Relaxed surfaces of Bi2O3 (Fd-3m)

Miller indices refer to the conventional cell with roughly a = 11.3 Å. A slab's termination, or an adsorbate's site, needn't be the most stable one. Unless it was free, the lattice is the bulk crystal's, which may come from another functional.

A (111) slab (16 Bi and 24 O atoms), relaxed in r2SCAN:
40
Lattice="8.0024 0 0 -4.0012 6.9303 0 0 0 25.2015" pbc="T T F"
O -1.537 3.733 7.227
O 1.537 3.733 7.227
O 0 6.395 7.227
Bi 4.001 2.31 7.752
Bi 0 2.423 7.764
Bi -1.903 5.719 7.764
Bi 1.903 5.719 7.764
O 2.431 1.404 8.851
O 5.571 1.404 8.851
O 4.001 4.123 8.851
O 0 2.791 9.825
O -1.584 5.535 9.825
O 1.584 5.535 9.825
Bi 2.087 1.205 10.921
Bi 5.916 1.205 10.921
Bi 4.001 4.521 10.921
Bi 0 4.62 10.885
O 4.001 0.484 11.435
O 2.42 3.223 11.435
O 5.582 3.223 11.435
O 2.42 1.397 13.767
O 5.582 1.397 13.767
O 4.001 4.136 13.767
Bi 0 0 14.317
Bi 4.001 0.099 14.281
Bi 2.087 3.415 14.281
Bi 5.916 3.415 14.281
O 0 1.829 15.377
O -2.417 6.016 15.377
O 2.417 6.016 15.377
O 4.001 0.497 16.35
O 2.431 3.216 16.35
O 5.571 3.216 16.35
Bi 0 2.197 17.437
Bi 4.001 2.31 17.449
Bi -2.099 5.832 17.437
Bi 2.099 5.832 17.437
O 1.537 0.887 17.975
O 6.466 0.887 17.975
O 4.001 5.156 17.975

A (331) slab (32 Bi and 48 O atoms), relaxed in r2SCAN:
80
Lattice="8.0024 0 0 4.0012 17.4409 0 0 0 26.0108" pbc="T T F"
Bi 4.001 7.447 7.281
Bi 8.002 7.439 7.282
O 6.472 8.877 7.311
O 9.533 8.877 7.311
O 2.471 6.151 7.909
O 5.531 6.151 7.909
O 8.002 11.358 8.308
Bi 6.102 10.521 8.543
Bi 9.903 10.521 8.543
O 4.001 8.7 8.963
O 8.002 7.01 9.336
Bi 2.102 5.178 9.718
Bi 5.9 5.178 9.718
O 4.001 4.318 9.861
Bi 4.001 13.827 9.934
Bi 8.002 13.769 9.865
O 5.534 15.249 9.896
O 10.471 15.249 9.896
O 6.413 9.564 10.382
O 9.592 9.564 10.382
O 6.433 12.513 10.542
O 9.572 12.513 10.542
O 8.002 0.295 10.873
O 2.411 6.824 10.98
O 5.592 6.824 10.98
Bi 4.001 8.217 11.027
Bi 8.002 8.315 11.002
Bi 5.91 16.895 11.121
Bi 10.095 16.895 11.121
O 8.002 15.022 11.58
O 4.001 13.435 11.989
Bi 8.002 2.684 12.355
Bi 4.001 2.83 12.355
O 2.424 4.229 12.378
O 5.578 4.229 12.378
Bi 6.084 11.55 12.381
Bi 9.921 11.55 12.381
O 8.002 10.685 12.583
O 1.586 1.461 13.033
O 6.417 1.461 13.033
O 5.587 15.98 12.978
O 10.418 15.98 12.978
O 4.001 6.756 13.428
Bi 2.083 5.891 13.63
Bi 5.92 5.891 13.63
O 6.425 13.212 13.633
O 9.579 13.212 13.633
Bi 8.002 14.611 13.656
Bi 4.001 14.757 13.656
O 8.002 4.006 14.022
O 4.001 2.419 14.431
Bi 1.908 0.546 14.89
Bi 6.094 0.546 14.89
Bi 4.001 9.126 15.009
Bi 8.002 9.224 14.984
O 6.412 10.617 15.031
O 9.593 10.617 15.031
O 4.001 17.146 15.138
O 2.432 4.928 15.469
O 5.571 4.928 15.469
O 2.412 7.877 15.628
O 5.59 7.877 15.628
O 1.532 2.192 16.115
O 6.47 2.192 16.115
Bi 8.002 3.614 16.077
Bi 4.001 3.672 16.145
O 8.002 13.123 16.149
Bi 6.104 12.263 16.292
Bi 9.901 12.263 16.292
O 4.001 10.431 16.675
O 8.002 8.741 17.047
Bi 2.101 6.919 17.467
Bi 5.901 6.919 17.467
O 4.001 6.083 17.703
O 6.473 11.29 18.101
O 9.532 11.29 18.101
O 2.471 8.564 18.7
O 5.532 8.564 18.7
Bi 4.001 10.002 18.729
Bi 8.002 9.994 18.729

A (221) slab (48 Bi and 72 O atoms), relaxed in r2SCAN:
120
Lattice="8.0024 0 0 0 24.0073 0 0 0 27.8063" pbc="T T F"
O 1.53 6.184 7.272
O 6.472 6.184 7.272
Bi 0 4.752 7.416
Bi 4.001 4.759 7.414
O 0 8.766 7.97
O 2.472 3.545 8.189
O 5.531 3.545 8.189
Bi 1.899 7.962 8.302
Bi 6.103 7.962 8.302
O 4.001 6.197 8.941
O 2.465 12.856 9.13
O 5.537 12.856 9.13
Bi 0 11.344 9.243
Bi 4.001 11.448 9.283
O 0 4.57 9.505
O 4.001 15.415 9.866
Bi 2.101 2.792 10.099
Bi 5.901 2.792 10.099
O 1.571 10.173 10.053
O 6.432 10.173 10.053
O 1.589 7.226 10.242
O 6.413 7.226 10.242
Bi 2.099 14.617 10.193
Bi 5.903 14.617 10.193
O 4.001 1.951 10.34
O 0 12.785 10.799
Bi 4.001 5.959 11.044
Bi 0 6.06 11.01
O 1.534 19.49 11.04
O 6.469 19.49 11.04
O 2.411 4.572 11.162
O 5.591 4.572 11.162
Bi 4.001 18.011 11.168
Bi 0 18.08 11.225
O 4.001 11.232 11.365
O 0 22.065 11.747
Bi 1.916 9.41 11.987
Bi 6.086 9.41 11.987
O 2.432 16.829 11.967
O 5.57 16.829 11.967
O 2.417 13.871 12.123
O 5.586 13.871 12.123
Bi 1.907 21.257 12.084
Bi 6.095 21.257 12.084
O 0 8.58 12.284
O 4.001 19.437 12.736
O 2.424 2.152 12.841
O 5.578 2.152 12.841
Bi 0 12.599 12.896
Bi 4.001 12.699 12.887
Bi 0 0.608 12.981
Bi 4.001 0.757 12.96
O 1.581 11.209 13.036
O 6.422 11.209 13.036
O 0 17.908 13.309
O 4.001 4.78 13.612
O 1.585 23.469 13.78
O 6.417 23.469 13.78
Bi 2.084 3.94 13.908
Bi 5.919 3.94 13.908
Bi 2.084 16.066 13.898
Bi 5.919 16.066 13.898
O 1.585 20.545 14.026
O 6.417 20.545 14.026
O 4.001 15.226 14.195
O 0 2.098 14.497
O 1.581 8.797 14.77
O 6.422 8.797 14.77
Bi 4.001 19.249 14.847
Bi 0 19.398 14.825
Bi 4.001 7.307 14.919
Bi 0 7.407 14.91
O 2.424 17.854 14.965
O 5.578 17.854 14.965
O 4.001 0.569 15.071
O 0 11.426 15.523
O 2.417 6.135 15.684
O 5.586 6.135 15.684
Bi 1.907 22.757 15.723
Bi 6.095 22.757 15.723
O 2.432 3.177 15.839
O 5.57 3.177 15.839
Bi 1.916 10.596 15.819
Bi 6.086 10.596 15.819
O 0 21.948 16.059
O 4.001 8.774 16.441
Bi 0 1.927 16.582
Bi 4.001 1.995 16.638
O 2.411 15.435 16.644
O 5.591 15.435 16.644
O 1.534 0.516 16.766
O 6.469 0.516 16.766
Bi 0 13.946 16.796
Bi 4.001 14.047 16.762
O 0 7.221 17.008
O 4.001 18.055 17.466
Bi 2.099 5.389 17.613
Bi 5.903 5.389 17.613
O 1.589 12.78 17.565
O 6.413 12.78 17.565
Bi 2.101 17.214 17.707
Bi 5.901 17.214 17.707
O 1.571 9.833 17.753
O 6.432 9.833 17.753
O 4.001 4.591 17.941
O 0 15.436 18.301
Bi 4.001 8.558 18.523
Bi 0 8.663 18.564
O 2.465 7.15 18.677
O 5.537 7.15 18.677
O 4.001 13.809 18.866
Bi 1.899 12.044 19.504
Bi 6.103 12.044 19.504
O 2.472 16.461 19.617
O 5.531 16.461 19.617
O 0 11.24 19.836
Bi 4.001 15.247 20.392
Bi 0 15.254 20.391
O 1.53 13.822 20.535
O 6.472 13.822 20.535

A (110) slab (24 Bi and 36 O atoms), relaxed in r2SCAN:
60
Lattice="8.0024 0 0 0 11.3171 0 0 0 26.3" pbc="T T F"
Bi 0 7.07 7.283
Bi 4.001 7.076 7.283
O 2.472 5.677 7.619
O 5.531 5.677 7.619
O 1.529 8.47 7.619
O 6.473 8.47 7.619
O 4.001 3.464 9.128
O 0 10.683 9.128
Bi 2.102 4.337 9.176
Bi 5.901 4.337 9.176
O 0 6.21 9.196
O 4.001 7.937 9.196
Bi 1.899 9.81 9.176
Bi 6.103 9.81 9.176
O 2.412 5.67 10.765
O 5.59 5.67 10.765
O 1.589 8.477 10.765
O 6.413 8.477 10.765
Bi 4.001 7.022 11.105
Bi 0 7.125 11.105
Bi 0 1.353 11.214
Bi 4.001 1.476 11.214
O 2.429 2.837 11.563
O 5.574 2.837 11.563
O 1.572 11.309 11.563
O 6.43 11.309 11.563
O 4.001 0.623 13.15
O 0 2.207 13.15
Bi 2.08 4.175 13.15
Bi 5.923 4.175 13.15
O 4.001 5.062 13.15
O 0 9.084 13.15
Bi 1.922 9.971 13.15
Bi 6.081 9.971 13.15
O 2.429 2.837 14.737
O 5.574 2.837 14.737
O 1.572 11.309 14.737
O 6.43 11.309 14.737
Bi 0 1.353 15.086
Bi 4.001 1.476 15.086
Bi 4.001 7.022 15.195
Bi 0 7.125 15.195
O 2.412 5.67 15.535
O 5.59 5.67 15.535
O 1.589 8.477 15.535
O 6.413 8.477 15.535
Bi 2.102 4.337 17.124
Bi 5.901 4.337 17.124
O 0 6.21 17.104
O 4.001 7.937 17.104
Bi 1.899 9.81 17.124
Bi 6.103 9.81 17.124
O 4.001 3.464 17.172
O 0 10.683 17.172
O 2.472 5.677 18.681
O 5.531 5.677 18.681
O 1.529 8.47 18.681
O 6.473 8.47 18.681
Bi 0 7.07 19.017
Bi 4.001 7.076 19.017

A (531) slab (48 Bi and 72 O atoms), relaxed in r2SCAN:
120
Lattice="13.8606 0 0 -2.3101 13.6667 0 0 0 28.6311" pbc="T T F"
Bi 6.703 11.715 7.326
O 7.601 9.852 7.522
O 7.734 0.315 7.984
O 4.937 11.109 8.247
Bi 3.395 13.45 8.282
O 5.127 1.76 8.709
O 7.739 12.528 8.948
Bi 9.126 1.403 9.108
Bi 7.898 8.531 9.068
Bi 2.396 1.607 9.202
O 7.849 3.053 9.368
O 0.906 13.342 9.407
O 5.903 8.519 9.681
O 0.946 3.947 9.858
Bi 5.882 3.201 10.027
O 0.578 1.047 10.121
Bi 12.84 3.293 10.12
Bi 4.637 10.143 10.086
O 3.65 12.789 10.257
O 8.689 9.94 10.384
O 12.113 5.223 10.562
O 3.268 2.461 10.899
Bi 7.945 11.824 10.919
O 8.75 0.488 10.959
Bi 9.317 4.962 10.983
Bi 1.112 12.046 11.04
Bi 2.216 5.078 11.082
O 10.188 3.065 11.211
O 0.867 6.654 11.334
O 5.94 11.308 11.251
O -0.905 12.116 11.573
O 6.015 1.952 11.711
O 7.82 7.454 11.652
Bi 6.909 0.049 11.909
Bi 0.144 0.073 11.919
O 7.476 4.497 11.933
Bi 12.72 6.666 11.94
Bi 5.816 6.891 11.958
O 12.985 2.638 12.106
O 1.847 13.461 12.401
O 5.103 8.813 12.458
O 10.181 5.847 12.703
Bi 9.14 8.594 12.823
Bi 3.445 1.726 12.87
Bi 10.354 1.813 12.896
O 1.842 4.066 12.881
Bi 2.239 8.541 12.997
O 1.417 1.19 13.153
O 3.185 6.657 13.156
O 7.828 10.218 13.177
O 8.328 1.899 13.481
O 12.936 5.433 13.618
O 0.892 10.956 13.642
Bi 0.004 3.55 13.799
Bi 7.038 3.557 13.761
Bi 5.808 10.247 13.831
Bi -1.13 10.416 13.922
O 6.046 6.211 13.951
O 0.461 8.018 13.977
O 11.072 3.261 14.253
O -1.832 12.358 14.379
Bi 10.37 5.203 14.71
O 8.78 7.601 14.654
O 3.195 9.408 14.68
Bi 3.433 5.372 14.8
Bi 9.236 12.069 14.832
Bi 2.202 12.062 14.87
O 8.349 4.664 14.989
O 10.165 10.186 15.013
O 3.222 0.054 15.15
O 10.134 0.762 15.478
O 1.413 5.402 15.454
O 6.055 8.962 15.475
Bi 7.001 7.078 15.634
Bi 1.197 0.14 15.735
Bi 8.106 0.226 15.761
Bi 0.1 7.025 15.809
O 7.398 11.553 15.75
O -0.94 9.773 15.928
O 7.393 2.158 16.23
O 4.138 6.806 16.173
O 10.116 12.981 16.526
Bi 4.642 1.903 16.722
Bi 11.407 1.879 16.712
Bi 3.425 8.728 16.673
Bi 10.381 8.953 16.691
O 1.764 11.123 16.698
O 5.535 0.001 16.921
O 1.42 8.165 16.98
O 10.145 3.503 17.058
O 8.373 8.966 17.298
O 3.3 4.311 17.38
O -0.948 12.554 17.42
Bi 7.025 10.541 17.549
Bi 8.128 3.573 17.591
Bi -0.077 10.657 17.648
O 2.801 1.464 17.672
Bi 1.295 3.795 17.712
O 5.972 13.158 17.732
O 10.988 10.396 18.069
O 0.552 5.679 18.248
O 5.59 2.83 18.375
O 10.972 0.906 18.51
Bi 4.603 5.476 18.545
Bi 10.261 12.327 18.512
Bi 3.358 12.418 18.604
O 8.295 11.672 18.773
O 3.337 7.101 18.95
O 8.334 2.277 19.225
O 1.392 12.566 19.263
Bi 9.155 0.346 19.429
Bi 2.424 0.549 19.523
Bi 1.343 7.088 19.563
O 1.501 3.091 19.683
O 6.424 0.193 19.922
Bi 5.845 2.169 20.349
O 4.303 4.51 20.384
O 3.817 1.637 20.647
O 1.639 5.767 21.109
Bi 2.538 3.904 21.305

A (210) slab (40 Bi and 60 O atoms), relaxed in r2SCAN:
100
Lattice="11.3171 0 0 -5.6586 12.6529 0 0 0 29.8354" pbc="T T F"
O -0.01 0.822 7.402
Bi 4.325 11.882 7.549
O 5.761 10.579 8.314
O 2.957 9.831 8.592
Bi 1.324 1.731 8.673
Bi 4.338 8.237 8.762
O -3.389 12.615 9.24
O 3.466 12.6 9.312
O 2.887 6.918 9.536
O 5.67 6.083 9.821
Bi 4.245 4.555 9.947
Bi 1.598 10.723 9.918
Bi -4.232 10.822 9.927
O -0.019 1.959 10.249
O 0.703 8.898 10.461
O 5.158 8.855 10.59
O 5.607 3.162 10.746
O 2.791 2.273 10.997
Bi 10.024 0.539 11.12
Bi 4.199 0.715 11.14
Bi 1.508 7.089 11.104
Bi 7.007 6.885 11.233
O 5.717 11.6 11.316
O 2.904 10.878 11.555
O 7.834 5.04 11.754
O 3.367 5.091 11.769
O -2.789 11.95 12.011
O 0.057 11.137 12.276
Bi 1.422 3.069 12.391
Bi 6.93 3.25 12.354
Bi 4.217 9.444 12.393
Bi -1.308 9.548 12.436
O 2.843 7.845 12.54
O 5.631 7.067 12.803
O 0.605 1.227 13.018
O 5.058 1.306 12.988
O 0.018 8.138 13.27
O -2.857 7.299 13.547
Bi 4.253 5.665 13.594
Bi -4.123 12.082 13.641
Bi -1.507 5.683 13.721
Bi 1.389 11.955 13.682
O 5.623 4.063 13.774
O 2.805 3.267 13.988
O -2.171 10.137 14.277
O 2.249 10.12 14.283
O 8.454 4.307 14.554
Bi 4.193 1.911 14.812
O -0.034 3.508 14.811
Bi 7.136 8.145 14.949
Bi 1.352 8.304 14.886
O 2.864 0.288 15.024
Bi 9.954 1.884 15.023
O 0.034 12.142 15.281
O -0.658 6.312 15.558
O 6.239 6.329 15.553
O 0.024 0.529 15.848
Bi -1.322 10.766 16.115
O 2.865 12.386 16.062
Bi 1.293 4.367 16.194
Bi 7.099 4.494 16.153
Bi 4.235 10.784 16.241
O 0.028 9.15 16.289
O -2.847 8.311 16.565
O 9.089 2.49 16.848
O 2.225 2.569 16.818
O 2.857 9.382 17.032
O 5.645 8.604 17.295
Bi 1.408 0.727 17.444
Bi -1.521 6.9 17.399
Bi 4.271 7.005 17.442
Bi 7.216 0.546 17.482
O 8.431 5.312 17.56
O -0.04 4.498 17.824
O 0.654 11.409 18.082
O 5.121 11.357 18.067
O 5.584 5.571 18.28
O 2.771 4.848 18.519
Bi 1.48 9.564 18.602
Bi -1.37 3.081 18.696
Bi 4.122 3.256 18.716
Bi 6.98 9.36 18.731
O 0.038 1.523 18.839
O 8.539 0.634 19.089
O 3.33 7.594 19.246
O 7.785 7.551 19.374
O 2.848 1.837 19.587
Bi 1.403 5.626 19.909
Bi 6.889 5.726 19.917
Bi 4.243 11.893 19.888
O 2.818 10.366 20.014
O 5.601 9.53 20.299
O 5.022 3.849 20.524
O 0.559 3.834 20.595
Bi 4.15 8.211 21.073
Bi 1.505 2.065 21.163
O 5.531 6.618 21.243
O 2.727 5.87 21.521
Bi 4.163 4.567 22.286
O 2.839 2.973 22.434

A (211) slab (40 Bi and 60 O atoms), relaxed in r2SCAN:
100
Lattice="8.0024 0 0 0 19.6018 0 0 0 28.1317" pbc="T T F"
Bi 0 5.621 7.358
O 0 2.967 7.729
O 0 7.652 7.781
Bi 1.924 2.497 8.433
Bi 6.078 2.497 8.433
O 1.537 0.437 8.547
O 6.466 0.437 8.547
O 1.602 5.215 8.632
O 6.4 5.215 8.632
Bi 0 18.952 9.441
Bi 0 8.784 9.496
Bi 4.001 18.851 9.484
O 4.001 1.318 9.946
O 4.001 15.941 9.92
O 1.584 2.955 10.449
O 6.419 2.955 10.449
O 1.598 7.785 10.384
O 6.405 7.785 10.384
Bi 1.894 5.73 10.648
Bi 6.109 5.73 10.648
Bi 2.102 15.488 10.654
Bi 5.9 15.488 10.654
O 2.466 13.438 10.826
O 5.537 13.438 10.826
O 2.441 18.326 10.817
O 5.561 18.326 10.817
O 0 0.323 11.3
O 0 5.203 11.378
Bi 0 2.388 11.738
Bi 4.001 2.353 11.788
Bi 0 12.287 11.816
Bi 4.001 12.381 11.773
O 0 9.424 12.234
O 0 14.361 12.213
O 2.418 1.278 12.67
O 5.585 1.278 12.67
O 2.418 16.006 12.659
O 5.585 16.006 12.659
Bi 2.085 18.804 12.834
Bi 5.917 18.804 12.834
Bi 1.92 8.947 12.957
Bi 6.083 8.947 12.957
O 1.568 11.798 13.149
O 6.435 11.798 13.149
O 1.579 6.862 13.168
O 6.424 6.862 13.168
O 4.001 13.421 13.588
O 4.001 18.307 13.574
Bi 0 15.425 14.028
Bi 4.001 15.497 13.965
Bi 0 5.811 14.104
Bi 4.001 5.738 14.167
O 4.001 7.814 14.544
O 4.001 2.928 14.558
O 1.568 9.438 14.983
O 6.435 9.438 14.983
O 1.579 14.373 14.964
O 6.424 14.373 14.964
Bi 1.92 12.289 15.175
Bi 6.083 12.289 15.175
Bi 2.085 2.431 15.297
Bi 5.917 2.431 15.297
O 2.418 0.356 15.462
O 5.585 0.356 15.462
O 2.418 5.229 15.473
O 5.585 5.229 15.473
O 0 6.875 15.918
O 0 11.812 15.897
Bi 0 8.948 16.316
Bi 4.001 18.882 16.343
Bi 4.001 8.854 16.358
Bi 0 18.848 16.393
O 0 1.31 16.831
O 0 16.033 16.754
O 2.441 2.909 17.314
O 5.561 2.909 17.314
O 2.466 7.798 17.306
O 5.537 7.798 17.306
Bi 2.102 5.748 17.478
Bi 5.9 5.748 17.478
Bi 1.894 15.505 17.484
Bi 6.109 15.505 17.484
O 1.598 13.45 17.747
O 6.405 13.45 17.747
O 1.584 18.28 17.682
O 6.419 18.28 17.682
O 4.001 0.316 18.186
O 4.001 5.295 18.212
Bi 4.001 2.384 18.648
Bi 0 12.452 18.635
Bi 0 2.283 18.691
O 1.602 16.021 19.5
O 6.4 16.021 19.5
O 1.537 1.197 19.584
O 6.466 1.197 19.584
Bi 1.924 18.739 19.698
Bi 6.078 18.739 19.698
O 0 13.583 20.35
O 0 18.269 20.403
Bi 0 15.615 20.773
